Relaxed structures: MoSeTe on MoS2

In the stack, the two sheets are strained by up to about 3% to share a cell.

The stack (Mo35S38Se16Te16), relaxed in r2SCAN+rVV10:
105
Lattice="13.7654 0 0 6.8827 11.9212 0 0 0 24.2104" pbc="T T F"
S 11.954 0.21 6.994
S 6.521 0.836 6.995
S 1.087 1.463 6.994
S 9.419 2.092 6.995
S 3.985 2.719 6.994
S 12.316 3.346 6.995
S 6.883 3.974 6.995
S 15.215 4.602 6.994
S 9.781 5.229 6.995
S 4.346 5.856 6.995
S 12.679 6.484 6.994
S 7.245 7.111 6.995
S 15.577 7.738 6.994
S 10.143 8.365 6.994
S 18.476 8.993 6.994
S 13.041 9.621 6.994
S 7.607 10.248 6.994
S 15.938 10.875 6.994
S 10.505 11.504 6.995
Mo 0 0 8.556
Mo 8.332 0.627 8.555
Mo 2.899 1.255 8.555
Mo 11.229 1.883 8.556
Mo 5.797 2.51 8.556
Mo 14.128 3.136 8.555
Mo 8.694 3.765 8.556
Mo 3.26 4.393 8.555
Mo 11.593 5.02 8.555
Mo 6.157 5.646 8.556
Mo 14.49 6.275 8.556
Mo 9.056 6.901 8.554
Mo 17.388 7.53 8.556
Mo 11.954 8.157 8.556
Mo 6.521 8.784 8.556
Mo 14.852 9.41 8.555
Mo 9.418 10.04 8.556
Mo 17.751 10.667 8.555
Mo 12.316 11.293 8.556
S 11.952 0.213 10.117
S 6.52 0.834 10.119
S 1.09 1.462 10.116
S 9.417 2.092 10.117
S 3.986 2.721 10.111
S 12.316 3.345 10.122
S 6.883 3.974 10.12
S 15.212 4.599 10.114
S 9.785 5.23 10.114
S 4.344 5.858 10.119
S 12.678 6.485 10.119
S 7.244 7.107 10.116
S 15.579 7.738 10.12
S 10.141 8.367 10.112
S 18.478 8.994 10.12
S 13.04 9.621 10.12
S 7.606 10.246 10.12
S 15.939 10.874 10.11
S 10.506 11.504 10.121
Te 3.75 2.153 13.761
Te 7.194 2.157 13.756
Te 10.638 2.157 13.756
Te 14.073 2.16 13.757
Te 5.473 5.137 13.756
Te 8.91 5.137 13.759
Te 12.354 5.135 13.756
Te 15.8 5.14 13.759
Te 7.192 8.12 13.758
Te 10.637 8.116 13.761
Te 14.074 8.118 13.755
Te 17.516 8.116 13.756
Te 8.915 11.099 13.756
Te 12.354 11.099 13.754
Te 15.795 11.1 13.763
Te 19.238 11.095 13.757
Mo 0.31 0.17 15.603
Mo 3.751 0.169 15.605
Mo 7.192 0.171 15.604
Mo 10.635 0.17 15.604
Mo 8.914 3.15 15.604
Mo 2.03 3.151 15.604
Mo 5.473 3.15 15.604
Mo 12.355 3.151 15.605
Mo 3.752 6.131 15.605
Mo 7.192 6.131 15.604
Mo 10.634 6.13 15.604
Mo 14.075 6.131 15.603
Mo 5.472 9.111 15.604
Mo 8.914 9.111 15.604
Mo 12.356 9.111 15.604
Mo 15.796 9.11 15.604
Se 3.751 2.157 17.205
Se 7.192 2.157 17.205
Se 10.634 2.157 17.205
Se 14.075 2.157 17.205
Se 5.472 5.137 17.205
Se 8.913 5.137 17.205
Se 12.354 5.137 17.205
Se 15.796 5.137 17.205
Se 7.192 8.118 17.205
Se 10.634 8.117 17.205
Se 14.075 8.117 17.205
Se 17.516 8.117 17.205
Se 8.913 11.098 17.205
Se 12.354 11.098 17.205
Se 15.796 11.098 17.205
Se 19.237 11.098 17.205
